Relaxed surfaces of Y5Si3N9 (Cmce)

Miller indices refer to the conventional cell with roughly a = 10.4 Å, b = 11.0 Å, c = 15.4 Å. A slab's termination, or an adsorbate's site, needn't be the most stable one. Unless it was free, the lattice is the bulk crystal's, which may come from another functional.

A (021) slab (72 N, 24 Si and 40 Y atoms), relaxed in r2SCAN with the first 54 atoms held:
136
Lattice="10.281 0 0 -5.1405 16.2573 0 0 0 25.6168" pbc="T T F"
Y -2.131 13.626 11.046
Y 2.131 13.626 11.046
Y 0 6.089 11.149
Si 2.57 7.406 11.139
Si 7.711 7.406 11.139
N 5.14 10.562 11.148
N 0 2.369 11.326
N -1.384 11.37 11.303
N 1.384 11.37 11.303
N 5.14 13.377 11.311
Si 5.14 15.073 11.261
N 2.372 5.72 11.393
N 7.909 5.72 11.393
Si 0 15.816 11.526
N 3.757 3.094 11.717
N 6.524 3.094 11.717
Y 5.14 8.421 11.98
Y 0 9.336 12.144
Y 2.131 0.815 12.274
Y 8.15 0.815 12.274
N 0 14.307 12.315
N 2.769 8.551 12.402
N 7.512 8.551 12.402
N 5.14 0.84 12.637
Si 5.14 2.547 12.659
N 5.14 6.009 12.79
Y -3.03 10.876 12.808
Y 3.03 10.876 12.808
N 5.14 15.742 12.827
Si 0 2.947 12.958
N 0 4.654 12.98
N -2.769 13.2 13.215
N 2.769 13.2 13.215
Y 3.01 4.679 13.343
Y 7.271 4.679 13.343
N 0 7.445 13.301
Y 0 12.416 13.473
Y 5.14 13.331 13.637
N 1.384 2.4 13.9
N 8.897 2.4 13.9
Si 0 5.936 14.091
N -2.372 16.031 14.223
N 2.372 16.031 14.223
N 5.14 3.125 14.29
N 5.14 8.374 14.305
N -1.384 10.381 14.314
N 1.384 10.381 14.314
Si 5.14 6.679 14.355
N 5.14 11.19 14.469
Si -2.57 14.345 14.478
Si 2.57 14.345 14.478
Y 0 15.663 14.468
Y -2.131 8.125 14.571
Y 2.131 8.125 14.571
N 4.713 6.564 7.679
N 0.28 7.609 7.721
Y -2.068 12.782 7.953
N 2.349 15.139 8.035
Si 5.253 5.037 8.084
N -2.204 14.944 8.079
Y -1.408 6.236 8.194
Y 4.222 14.058 8.339
Y 2.071 6.559 8.436
N 5.2 9.398 8.364
N 6.827 4.752 8.583
Y 0.139 14.995 8.602
N 4.072 4.15 8.931
Si 5.073 7.776 8.851
N -0.148 10.253 9.02
N 2.369 1.586 9.144
Si 0.002 8.571 9.121
N 8.095 1.624 9.173
N 0.168 4.946 9.162
N -3.637 12.206 9.255
N 3.701 12.272 9.329
Si -2.543 16.132 9.298
Si 2.58 16.255 9.32
Y 3.282 10.058 9.436
N -0.271 13.03 9.384
Y 0.066 1.22 9.485
Y 7.028 9.836 9.543
Y 4.716 2.106 9.851
N 3.71 7.686 9.909
N -1.41 7.886 9.921
Y 8.144 3.627 10.083
Y 2.063 3.73 10.09
N 6.264 7.538 10.147
Si -0.036 11.492 10.192
Si 5.193 12.082 10.248
N 3.915 15.542 10.184
N 1.175 7.999 10.281
N -1.187 16.036 10.341
N -3.76 15.661 10.439
N 1.371 15.904 10.499
Y 5.361 5.305 10.775
Y 10.06 0.189 14.842
N -1.371 5.847 15.118
N 3.76 6.091 15.178
N 1.187 5.715 15.276
N -1.175 13.752 15.336
N 6.366 6.209 15.433
Si 5.088 9.67 15.369
Si 0.036 10.26 15.425
Y 3.078 1.765 15.526
Y 7.277 1.867 15.534
N 4.017 14.214 15.47
N 1.41 13.865 15.695
N -3.71 14.066 15.708
Y 0.425 3.388 15.766
Y 5.074 4.274 16.131
Y 3.253 11.916 16.074
N 0.271 8.721 16.233
Y -3.282 11.694 16.181
Si 7.701 5.497 16.297
Si 2.543 5.62 16.319
N 6.58 9.479 16.287
N 7.326 3.87 16.444
N 3.637 9.546 16.362
N 4.972 0.548 16.454
N 2.772 3.908 16.473
Si -0.002 13.181 16.495
N 0.148 11.498 16.597
N 1.069 1.344 16.686
Si 5.208 13.975 16.766
N 8.594 0.742 17.033
Y -0.139 6.756 17.015
Y -2.071 15.192 17.181
Y 6.059 7.694 17.278
N 5.081 12.353 17.252
Y 1.408 15.516 17.423
Si -0.113 0.457 17.533
N 2.204 6.807 17.538
N 7.932 6.613 17.582
Y 2.068 8.969 17.664
N -0.28 14.142 17.896
N -4.713 15.188 17.938

A (331) slab (180 N, 60 Si and 100 Y atoms), relaxed in r2SCAN with the first 124 atoms held:
340
Lattice="7.4965 0 0 0.4467 46.5483 0 0 0 28.3213" pbc="T T F"
N 5.581 2.529 11.869
Si 1.886 4.453 11.855
Y 4.051 17.381 11.894
Y 5.419 7.912 11.984
Si 1.912 27.309 11.975
Y 1.894 31.186 11.984
Y 7.864 40.631 12.042
N 1.062 1.003 12.079
N 5.309 5.542 12.067
N 0.204 7.855 12.088
N 4.176 31.207 12.101
Y 0.63 17.655 12.238
N 5.977 19.33 12.182
Y 7.524 21.368 12.195
Si 1.932 7.615 12.325
N 5.887 10.221 12.276
N 6.306 33.015 12.288
N 6.767 35.786 12.299
Si 5.904 31.36 12.402
N 5.937 42.571 12.388
Y 3.94 20.712 12.542
Y 0.478 43.996 12.484
N 5.148 27.983 12.574
Si 2.506 34.956 12.653
Y 3.552 2.041 12.838
N 1.784 33.408 12.814
N 4.195 34.749 12.776
Si 2.086 12.041 12.9
N 6.16 13.141 13.045
Si 5.857 34.507 12.959
Y 4.391 44.508 13.022
N 3.748 11.799 13.083
Si 5.437 11.592 13.206
N 2.795 18.565 13.285
Y 4.003 25.836 13.317
Y 7.465 2.552 13.375
N 2.006 3.977 13.472
Si 2.039 15.188 13.457
Si 6.011 38.934 13.534
N 1.176 10.763 13.56
N 1.638 13.533 13.571
Y 7.313 28.894 13.622
N 2.056 36.327 13.583
Y 0.419 25.18 13.665
N 1.966 27.218 13.678
Y 0.079 5.918 13.818
N 3.768 15.341 13.758
N 7.739 38.693 13.771
N 2.635 41.006 13.793
N 6.881 45.545 13.78
Y 6.049 15.362 13.875
Si 6.031 19.24 13.884
Y 2.524 38.636 13.875
Y 3.892 29.168 13.965
Si 6.058 42.095 14.004
N 2.362 44.019 13.991
Y 4.155 5.549 14.057
N 2.102 7.531 14.076
N 0.224 19.397 14.067
N 2.91 23.955 14.054
N 6.073 30.883 14.089
N 5.395 7.584 14.245
N 2.334 21.196 14.154
N 1.87 30.78 14.232
N 5.609 40.467 14.167
Y 3.342 9.566 14.264
N 5.581 17.645 14.331
Si 1.886 19.569 14.317
N 5.034 37.708 14.267
N 7.72 42.267 14.255
Y 5.419 23.027 14.446
Y 4.051 32.496 14.356
Si 1.912 42.424 14.437
Y 1.894 46.301 14.446
Y 7.417 9.198 14.504
N 1.062 16.118 14.541
N 5.309 20.657 14.529
N 7.701 22.97 14.55
N 5.977 34.445 14.644
N 4.176 46.322 14.563
N 5.887 25.336 14.738
Y 0.63 32.77 14.7
Y 7.524 36.483 14.657
N 5.859 1.582 14.75
N 6.32 4.353 14.761
N 5.491 11.138 14.85
Si 1.932 22.73 14.787
Y 7.528 12.563 14.946
Si 5.904 46.475 14.864
Y 3.94 35.827 15.004
N 5.148 43.098 15.036
Si 2.06 3.523 15.115
N 3.749 3.316 15.238
N 1.337 1.974 15.276
Y 3.552 17.156 15.3
Si 5.411 3.074 15.421
Si 2.086 27.156 15.362
Y 3.944 13.074 15.484
N 3.748 26.914 15.545
N 6.16 28.256 15.507
Si 5.437 26.707 15.668
N 2.795 33.68 15.747
Y 7.465 17.668 15.837
Y 4.003 40.951 15.779
N 2.006 19.093 15.934
Si 2.039 30.303 15.919
N 1.609 4.894 16.045
Si 5.564 7.501 15.996
N 1.176 25.878 16.022
N 1.638 28.648 16.033
Y 0.419 40.295 16.127
N 1.966 42.333 16.14
Y 7.313 44.009 16.083
N 7.293 7.26 16.233
N 6.435 14.112 16.242
N 3.768 30.456 16.22
Y 2.078 7.203 16.337
N 2.188 9.573 16.255
Y 7.576 21.033 16.28
Y 6.049 30.477 16.337
Si 6.031 34.355 16.346
Y 3.892 44.283 16.427
Si 5.611 10.662 16.466
N 1.916 12.586 16.452
N 4.193 27.456 7.626
Si 2.673 28.052 7.992
N 5.752 44.186 8.016
N 6.413 29.572 8.132
Si 5.523 28.208 8.29
N 2.318 29.649 8.311
Y 4.402 42.524 8.302
N 1.978 20.393 8.417
Y 4.829 14.259 8.544
Y 2.436 8.495 8.599
Y 0.344 18.772 8.634
N 1.516 27.057 8.582
N 2.204 43.396 8.594
N 2.097 6.326 8.724
N 5.562 10.43 8.807
Y 7.686 45.193 8.824
N 2.725 13.749 8.946
Si 2.631 31.174 8.895
Y 6.437 31.625 8.87
Si 6.068 8.849 9.041
Y 0.982 41.55 9.012
N 2.453 10.684 9.066
Y 0.932 22.117 9.106
N 0.614 35.568 9.065
N 0.174 8.513 9.236
N 7.222 15.517 9.183
Si 6.432 35.632 9.188
Si 6.27 11.802 9.332
N 0.249 12.433 9.274
N 4.204 31.548 9.258
Y 4.64 45.629 9.289
N 6.05 0.556 9.365
N 2.269 0.712 9.414
Si 1.947 12.263 9.383
Y 4.664 22.042 9.415
N 2.651 23.822 9.375
N 6.055 23.935 9.359
Y 4.165 25.522 9.444
N 5.936 34.032 9.406
N 2.9 37.475 9.43
N 3.538 40.279 9.388
N 4.802 7.88 9.54
Y 2.001 15.806 9.54
Y 5.81 39.409 9.536
N 5.715 4.208 9.583
Si 2.081 36.101 9.555
Y 4.524 2.331 9.688
N 6.699 20.73 9.738
N 1.351 31.968 9.651
N 5.816 37.068 9.664
N 6.119 18.028 9.767
Y 0.846 25.341 9.781
N 5.748 27.544 9.829
Y 0.508 28.855 9.83
N 0.719 39.389 9.838
N 6.29 41.649 9.774
Y 3.85 5.695 9.904
Y 0.343 6.297 9.915
N 4.374 15.883 9.919
Si 2.443 39.069 9.936
Y 0.837 2.344 9.987
Si 2.475 19.871 9.995
Si 6.069 16.348 10.106
N 5.262 12.833 10.189
N 1.758 18.314 10.266
N 4.132 19.942 10.338
Si 2.475 43.537 10.291
Si 5.749 19.477 10.472
N 4.147 43.273 10.551
Y 3.964 10.626 10.735
Y 4.465 29.453 10.706
Y 4.199 33.365 10.681
Si 5.853 43.05 10.716
N 6.582 44.577 10.726
N 2.791 3.425 10.813
Y 0.449 33.917 10.827
N 2.542 35.117 10.849
Si 2.142 0.053 11.028
N 1.959 44.999 10.962
N 1.983 21.26 11.053
Si 6.127 23.88 11.105
N 1.632 42.214 11.105
Y 0.663 9.974 11.205
N 2.005 12.292 11.192
Y 7.473 13.839 11.218
Si 6.001 4.176 11.297
N 2.644 25.906 11.341
N 6.784 30.418 11.263
Y 7.818 37.557 11.445
N 0.22 4.207 11.536
Si 6.04 27.015 11.46
N 2.33 28.935 11.502
Y 4.434 37.095 11.491
N 3.803 0.017 11.609
Y 6.122 0.223 11.612
N 2.278 6.082 11.644
Y 3.864 13.918 11.625
Y 2.584 23.448 11.649
N 0.289 23.696 11.599
N 5.523 25.412 11.614
N 2.861 8.907 11.715
N 7.713 27.182 11.657
N 2.633 38.875 11.694
Y 3.767 41.098 11.732
N 1.91 15.649 11.766
N 6.312 16.076 11.81
N 5.052 22.652 11.754
N 5.873 38.975 11.781
N 2.07 22.689 16.54
N 1.631 45.587 16.511
N 4.635 6.209 16.607
Y 4.176 20.566 16.589
N 5.31 22.788 16.627
N 2.892 39.011 16.567
N 6.033 46.014 16.555
Y 3.633 1.197 16.696
N 5.219 9.033 16.678
Y 1.374 14.892 16.709
N 3.694 15.098 16.713
N 7.727 34.481 16.665
N 2.42 36.252 16.707
N 7.655 37.967 16.722
Y 5.36 38.215 16.672
N 7.277 10.908 16.786
Y 3.509 24.569 16.831
N 5.614 32.729 16.819
Y 7.622 24.107 16.876
Si 1.904 34.649 16.861
Si 1.496 10.939 17.024
N 5.299 35.757 16.98
Y 0.023 1.276 17.104
N 5.491 2.823 17.129
Y 6.833 5.142 17.116
N 1.159 31.245 17.058
N 6.312 19.449 17.216
Si 1.816 37.784 17.217
Si 5.355 15.062 17.294
N 5.961 40.404 17.268
N 5.984 16.664 17.359
N 4.705 11.69 17.508
N 5.402 26.547 17.473
Y 7.495 27.747 17.495
Y 3.532 4.489 17.586
N 1.361 17.087 17.596
Si 2.09 18.613 17.605
Y 3.744 28.299 17.64
Y 3.478 32.21 17.615
N 3.796 18.391 17.77
Si 2.194 42.186 17.85
Si 5.469 18.126 18.03
N 3.811 41.722 17.984
N 2.235 2.282 18.132
N 6.185 43.35 18.055
Si 1.874 45.316 18.216
Y 6.659 12.771 18.334
Si 5.468 41.792 18.327
Y 7.154 8.818 18.406
Y 3.646 9.42 18.417
Si 5.5 22.595 18.385
N 3.569 45.781 18.403
N 1.653 20.014 18.547
N 7.224 22.274 18.483
Y 7.435 32.808 18.491
N 2.195 34.119 18.492
Y 7.098 36.323 18.54
Y 2.972 12.784 18.633
N 1.244 40.934 18.583
N 1.824 43.636 18.554
N 1.781 10.907 18.738
N 2.127 24.596 18.657
N 6.592 29.695 18.67
N 2.694 7.235 18.782
Y 2.133 22.254 18.786
Si 5.862 25.562 18.767
Y 5.942 45.857 18.782
Si 5.549 2.853 18.938
N 5.227 14.403 18.907
N 4.405 21.384 18.934
N 5.043 24.188 18.891
N 2.007 27.631 18.915
Y 3.779 36.141 18.878
N 5.292 37.841 18.946
Y 3.279 39.621 18.906
N 7.248 2.683 19.047
Si 1.227 3.313 18.989
N 1.446 14.559 18.956
Y 3.303 16.034 19.032
N 1.888 37.729 18.962
N 7.323 6.602 19.085
Si 1.511 26.031 19.133
N 3.739 30.115 19.063
N 0.721 46.147 19.138
Y 7.011 39.546 19.215
N 5.044 4.432 19.255
Si 1.428 6.266 19.28
Y 6.962 20.113 19.309
N 7.33 26.095 19.256
N 4.771 1.366 19.375
Si 5.312 30.49 19.426
N 1.935 4.685 19.515
Y 0.257 16.47 19.498
Y 1.506 30.038 19.452
N 5.399 8.79 19.598
Y 5.061 6.62 19.722
N 5.739 18.268 19.728
N 6.427 34.606 19.739
Y 7.599 42.891 19.687
Y 2.667 0.856 19.778
N 5.965 41.271 19.904
Y 3.541 19.14 20.019
N 5.626 32.014 20.01
Si 2.42 33.455 20.031
N 1.53 32.092 20.189
N 2.191 17.478 20.305
Si 5.271 33.611 20.33
N 3.75 34.207 20.695

A (001) slab (72 N, 24 Si and 40 Y atoms), relaxed in r2SCAN with the first 64 atoms held:
136
Lattice="7.4965 0 0 0.8934 14.9664 0 0 0 30.6143" pbc="T T F"
Si 6.058 5.707 11.937
Si 6.504 13.19 11.937
N 7.72 5.487 12.147
N 5.937 7.379 12.147
N 8.166 12.97 12.147
N 6.384 14.862 12.147
Si 5.437 1.591 12.332
Si 1.912 5.333 12.332
Si 5.884 9.074 12.332
Si 2.359 12.816 12.332
N 3.748 1.746 12.516
N 1.966 3.637 12.516
N 4.195 9.229 12.516
N 2.413 11.12 12.516
Si 2.086 1.965 12.726
Si 2.533 9.448 12.726
N 5.148 4.85 13.094
N 5.595 12.333 13.094
Y 0.032 0.03 13.569
Y 0.478 7.513 13.569
N 6.16 1.999 13.834
N 2.362 6.03 13.834
N 6.606 9.482 13.834
N 2.809 13.513 13.834
Y 7.313 3.962 14.161
Y 4.391 7.064 14.161
Y 7.76 11.445 14.161
Y 4.838 14.548 14.161
N 1.638 1.543 14.306
N 2.084 9.026 14.306
Y 3.892 3.667 14.486
Y 4.339 11.15 14.486
N 6.881 6.483 15.307
N 7.328 13.966 15.307
Si 2.039 1.921 15.921
Si 2.486 9.404 15.921
N 3.768 1.648 16.121
N 1.87 3.663 16.121
N 4.214 9.132 16.121
N 2.317 11.146 16.121
Y 6.049 1.536 16.16
N 6.073 3.821 16.2
N 4.176 5.835 16.2
Y 1.894 5.947 16.16
Y 6.496 9.019 16.16
N 6.52 11.304 16.2
N 4.622 13.318 16.2
Y 2.341 13.43 16.16
Si 5.904 5.562 16.399
Si 6.351 13.045 16.399
N 1.062 1 17.013
N 1.509 8.484 17.013
Y 4.051 3.816 17.834
Y 4.498 11.3 17.834
N 6.306 5.94 18.014
N 6.752 13.424 18.014
Y 3.552 0.419 18.16
Y 0.63 3.521 18.16
Y 3.999 7.902 18.16
Y 1.077 11.004 18.16
N 5.581 1.454 18.486
N 1.784 5.484 18.486
N 6.028 8.937 18.486
N 2.23 12.968 18.486
N 4.925 4.616 7.962
Y 5.362 2.359 8.407
Y 2.61 5.271 8.399
Y 6.001 9.431 8.518
Si 1.743 1.75 8.555
N 7.623 2.146 8.617
N 2.683 7.596 8.647
Si 2.396 9.243 8.567
Y 2.71 12.87 8.579
N 1.994 0.107 8.659
Si 6.087 5.626 8.746
N 0.762 9.607 8.678
N 5.164 0.015 8.783
N 0.329 5.301 8.774
N 5.914 7.373 8.808
N 8.103 12.846 8.772
N 3.602 10.42 8.871
Si 6.576 13.427 9.012
N 2.909 2.813 9.141
Y 0.609 7.378 9.97
Y 7.388 0.286 10.079
Y 0.295 3.649 10.426
N 5.602 5.255 10.405
N 5.935 12.697 10.386
Y 3.392 0.134 10.518
Y 4.101 7.432 10.476
Y 0.682 10.863 10.598
N 5.86 2.292 10.801
N 2.647 5.683 10.802
N 6.232 9.774 10.795
N 3.079 13.139 10.798
Y 3.982 3.748 11.037
Y 4.374 11.181 11.016
N 1.206 1.054 11.626
N 1.561 8.644 11.607
Y 7.895 7.445 18.675
Y 8.291 14.949 18.655
N 2.861 2.588 19.343
N 3.227 10.108 19.275
Si 6.233 13.041 19.569
Si 5.787 5.561 19.661
N 6.146 11.369 19.848
N 5.526 3.886 19.913
N 4.254 6.276 19.853
N 4.634 13.528 19.863
Si 5.95 2.204 20.01
N 0.185 2.331 20.023
Si 2.547 5.923 19.995
Si 6.376 9.69 19.971
Si 2.919 13.412 20.004
N 1.691 0.134 20.072
N 2.144 7.595 20.246
N 0.603 9.665 20.213
Si 1.774 1.792 20.354
Si 2.272 9.328 20.428
N 7.28 13.861 20.673
N 6.922 6.18 20.817
Y 3.737 3.303 21.513
N 2.261 5.09 21.475
N 5.813 9.092 21.5
N 5.432 1.634 21.568
Y 0.319 4.092 21.616
N 2.44 12.878 21.598
Y 4.292 11.218 21.695
Y 7.691 11.819 21.73
Y 4.136 7.65 21.757
Y 0.446 0.009 21.938
Y 7.815 7.901 21.852
Y 5.343 14.486 21.872
N 1.912 2.027 22.056
N 2.739 9.417 22.083
N 5.856 12.496 22.714

A (113) slab (108 N, 36 Si and 60 Y atoms), relaxed in r2SCAN with the first 116 atoms held:
204
Lattice="7.4965 0 0 1.3401 27.1756 0 0 0 30.9038" pbc="T T F"
Y 5.284 25.703 11.928
Si 2.039 1.452 12.064
N 5.48 13.934 12.075
N 1.784 5.841 12.174
N 3.256 24.664 12.241
N 6.041 23.272 12.294
N 3.768 1.34 12.382
N 2.453 8.529 12.383
N 8.186 14.972 12.447
Y 6.049 1.269 12.478
N 5.755 10.626 12.548
Y 2.971 14.857 12.478
Si 6.457 15.309 12.458
N 2.859 21.945 12.5
Y 4.051 4.096 12.575
N 2.781 11.269 12.681
Y 8.31 17.56 12.66
Y 4.235 17.988 12.762
Y 0.63 4.035 13.011
Si 5.857 6.494 13.071
N 4.195 6.793 13.121
N 2.07 19.322 13.144
Si 2.506 7.025 13.186
N 7.775 25.868 13.202
N 1.062 1.307 13.484
N 6.767 7.853 13.543
Si 6.33 20.151 13.501
N 4.641 20.382 13.566
Si 2.979 20.682 13.616
Y 8.207 23.14 13.676
Y 4.601 9.188 13.924
Y 0.526 9.615 14.027
N 6.056 15.907 14.006
N 3.081 16.55 14.138
Y 4.786 23.08 14.111
N 5.977 5.231 14.187
Si 2.379 11.866 14.229
N 0.651 12.204 14.24
Y 5.866 12.319 14.209
Y 2.787 25.907 14.209
N 6.384 18.646 14.304
N 5.069 25.836 14.305
N 5.581 2.512 14.446
N 2.795 3.904 14.393
N 7.053 21.334 14.513
N 3.356 13.242 14.612
Si 6.798 25.723 14.623
Y 3.552 1.473 14.759
N 2.056 7.296 14.82
Si 6.504 17.147 15.073
Y 0.866 14.368 15.231
N 2.531 21.223 15.159
Si 6.031 3.934 15.294
Y 3.94 5.921 15.437
N 2.548 10.54 15.375
N 8.166 17.083 15.37
Y 8.421 19.558 15.403
N 6.967 24.172 15.44
Y 7.465 1.436 15.5
N 0.224 3.91 15.534
N 5.842 10.454 15.529
Y 4.45 15.072 15.467
N 2.763 23.997 15.464
Si 2.359 17.06 15.61
Y 7.524 6.625 15.673
N 7.199 26.946 15.744
Si 1.886 3.847 15.831
N 6.334 13.698 16.084
Y 4.838 19.521 16.145
N 5.034 7.752 16.292
Si 2.933 22.446 16.281
N 2.677 26.835 16.391
N 5.595 17.09 16.511
N 2.809 18.482 16.458
N 2.006 2.348 16.6
N 4.661 22.333 16.599
Y 2.524 8.675 16.695
N 7.739 8.79 16.664
Si 6.011 9.128 16.675
N 2.413 15.763 16.717
Y 6.943 22.263 16.695
N 5.309 4.444 16.765
Y 4.945 25.09 16.792
N 2.334 5.087 16.898
Y 7.864 11.378 16.877
Y 3.789 11.806 16.979
Y 1.523 25.029 17.228
Si 5.411 0.312 17.288
N 3.749 0.612 17.338
Si 2.06 0.843 17.403
N 1.623 13.141 17.361
N 7.328 19.687 17.419
Si 5.884 13.969 17.718
N 1.955 22.301 17.701
N 6.32 1.671 17.76
N 4.195 14.2 17.783
Si 2.533 14.5 17.833
Y 7.76 16.958 17.893
Y 4.155 3.006 18.142
Y 7.576 3.434 18.244
N 5.609 9.725 18.223
Y 4.339 16.898 18.328
Si 1.932 5.684 18.446
Y 5.419 6.137 18.426
N 2.635 10.368 18.355
Y 2.341 19.725 18.426
N 6.871 26.225 18.404
N 7.701 6.022 18.457
N 5.937 12.464 18.521
N 4.622 19.654 18.522
N 3.689 24.897 18.61
N 6.606 15.152 18.73
N 6.474 23.505 18.663
N 2.91 7.06 18.829
Si 6.351 19.541 18.84
Y 4.446 22.467 18.976
N 6.803 25.315 7.757
Y 8.289 23.974 8.481
Y 4.893 23.928 8.702
N 2.536 25.388 8.958
Si 6.568 26.386 9.061
N 4.961 27.066 9.17
N 7.438 4.404 9.36
N 6.513 22.502 9.455
Si 3.394 26.683 9.469
Y 0.136 2.231 9.769
N 6.07 0.52 9.865
N 3.532 22.74 9.931
N 4.306 4.458 9.996
N 1.19 18.697 10.015
Y 4.238 2.042 10.062
Y 2.037 4.897 10.118
N 6.418 11.709 10.143
N 3.305 10.057 10.245
Y 6.376 18.318 10.152
N 6.139 8.71 10.326
Si 2.738 18.126 10.329
N 6.668 25.085 10.3
Si 6.046 4.613 10.382
N 4.101 19.141 10.395
Y 4.176 8.099 10.503
N 1.456 0.367 10.809
Si 6.897 23.417 10.85
Si 6.544 10.231 10.959
Y 4.473 11.969 11.022
Y 4.883 21.226 11.027
Y 1.277 20.604 11.132
N 8.577 23.382 11.129
N 1.924 2.978 11.222
Y 1.276 25.757 11.183
N 6.135 3.052 11.31
N 2.852 16.803 11.332
Y 7.778 7.714 11.369
Si 2.79 23.249 11.367
N 6.296 5.843 11.549
N 6.27 16.824 11.546
Si 2.288 10.048 11.585
N 0.61 10.097 11.604
Y 7.665 12.641 11.687
N 6.778 19.986 11.835
N 1.612 1.007 19.068
Y 0.725 8.353 19.217
Si 6.102 10.946 19.318
N 7.78 10.897 19.3
N 2.12 4.17 19.358
N 2.094 15.151 19.355
Y 8.108 13.279 19.535
Si 6.94 24.92 19.537
N 5.538 4.191 19.571
N 2.255 17.942 19.594
N 6.466 18.016 19.682
Y 8.454 22.412 19.721
Y 7.113 0.39 19.771
N 8.65 24.787 19.775
Y 3.917 9.025 19.882
Si 1.846 10.763 19.945
Y 4.847 26.944 19.876
N 6.934 20.627 20.094
Si 2.833 24.753 20.054
Y 4.214 12.894 20.401
N 4.289 1.853 20.509
Si 2.344 16.381 20.522
Si 5.652 2.868 20.575
N 2.251 12.283 20.578
N 3.063 23.084 20.604
N 5.085 10.936 20.659
Y 2.014 2.676 20.752
N 1.972 9.285 20.761
Y 6.353 16.097 20.786
Y 4.152 18.952 20.842
N 7.2 2.297 20.889
N 4.084 16.536 20.908
N 2.32 20.474 21.039
N 6.198 25.429 20.972
Y 8.254 18.763 21.134
Si 6.336 21.486 21.435
N 3.217 25.667 21.449
N 0.952 16.59 21.543
N 4.769 21.104 21.734
Si 3.162 21.783 21.843
N 7.194 22.782 21.946
Y 4.837 24.241 22.201
Y 1.441 24.196 22.423
N 2.928 22.854 23.147

A (110) slab (72 N, 24 Si and 40 Y atoms), relaxed in r2SCAN with the first 52 atoms held:
136
Lattice="7.4965 0 0 0 15.3143 0 0 0 30.5224" pbc="T T F"
N 1.609 5.331 11.937
N 4.701 12.248 12.282
N 4.587 6.804 12.39
Y 7.077 5.658 12.972
Y 6.867 13.315 13.17
N 5.626 0.039 13.311
Y 3.604 1.674 13.316
N 5.531 3.644 13.286
Y 3.493 5.066 13.42
Y 3.556 10.248 13.361
N 1.519 11.67 13.495
Y 3.445 13.64 13.465
N 1.423 15.275 13.469
Y 0.183 1.999 13.611
Y 7.469 9.657 13.809
N 2.463 8.51 14.391
N 2.349 3.067 14.499
N 5.44 9.983 14.844
N 1.887 5.803 14.933
Y 4.972 7.657 14.927
Si 5.584 3.829 14.981
N 7.254 7.618 15.039
N 7.273 4.013 15.136
N 5.713 12.988 15.133
Si 1.639 11.88 15.167
Si 1.592 15.075 15.211
Si 1.486 7.418 15.311
Si 1.439 4.223 15.356
N 4.862 5.331 15.389
N 3.301 11.67 15.386
Si 4.99 11.486 15.541
N 3.321 15.275 15.484
Y 5.603 0 15.596
N 1.191 13.46 15.589
N 5.134 2.326 15.678
N 0.73 10.724 16.024
N 0.615 0.853 16.132
Y 3.106 1.999 16.713
Y 2.895 9.657 16.911
N 1.559 4.013 17.028
Y 7.129 5.983 17.057
N 1.655 7.618 17.053
Y 7.081 12.723 17.102
Y 7.018 2.591 17.162
N 4.948 7.697 17.211
Y 6.97 9.331 17.207
N 5.044 11.301 17.236
Y 3.708 5.658 17.353
Y 3.498 13.315 17.551
N 5.988 14.461 18.132
N 5.874 4.59 18.24
N 1.469 12.988 18.586
N 3.702 10.837 7.523
N 1.829 13.138 7.719
N 5.865 13.059 7.659
Y 5.927 0.019 7.782
Si 2.191 11.524 7.75
Si 5.022 11.724 8.042
Si 2.099 14.735 8.134
N 5.612 2.112 8.223
N 1.05 10.631 8.519
N 3.643 15.211 8.507
N 0.726 0.209 8.706
Y 3.865 1.996 9.415
N 1.732 4.034 9.415
Y 0.02 12.78 9.371
Y 7.354 2.542 9.504
Y 3.641 9.332 9.585
N 5.277 11.294 9.659
Y 0.572 5.9 9.818
N 2.318 7.477 9.83
N 5.592 7.678 9.784
Y 0.229 9.313 10.011
Y 4.191 5.896 10.087
Y 4.08 13.485 10.208
N 6.335 4.627 10.724
N 6.36 14.376 10.757
N 1.897 13.001 11.012
N 5.762 1.877 11.145
Si 2.012 3.801 11.116
Y 1.417 -0.001 11.187
N 3.732 3.744 11.328
Si 5.571 11.11 11.35
N 2.158 9.973 11.402
N 3.716 0.039 11.485
Si 5.655 7.917 11.511
N 7.258 11.266 11.499
Si 5.462 0.247 11.609
N 1.32 2.299 11.618
Si 5.407 3.486 11.591
N 5.089 9.52 11.767
Si 1.456 11.519 11.754
N 7.334 7.784 11.99
Y 2.136 7.66 12.08
Y 0.942 0.003 18.442
N 3.241 0.127 18.533
N 5.486 1.863 18.755
Si 1.622 3.862 18.768
Si 5.113 7.904 18.913
N 1.758 9.956 18.904
Si 5.168 11.143 18.932
Si 4.92 0.259 19.011
N 3.316 3.609 19.024
N 6.858 7.696 19.037
N 0.921 2.316 19.12
Si 5.004 3.453 19.173
N 6.843 11.402 19.194
Y 1.661 7.656 19.335
N 4.813 9.534 19.378
Si 1.066 11.458 19.406
N 1.181 5.344 19.511
N 4.215 6.719 19.765
N 4.24 12.285 19.798
Y 6.495 5.828 20.315
Y 6.384 13.554 20.436
Y 2.849 1.656 20.511
N 4.983 0.021 20.739
Y 2.506 13.557 20.704
N 0.76 15.134 20.692
Y 6.934 1.675 20.938
N 5.298 3.637 20.863
Y 3.221 10.199 21.018
Y 6.71 9.653 21.107
N 1.346 11.692 21.108
Y 3.058 5.123 21.152
N 2.352 7.866 21.816
N 2.029 2.974 22.003
N 6.932 7.554 22.015
N 4.962 9.769 22.299
Si 0.979 7.078 22.389
Si 5.553 4.067 22.48
Y 4.647 7.676 22.74
Si 0.888 3.867 22.772
N 1.249 5.481 22.804
N 4.71 5.401 22.863
N 6.872 3.18 23
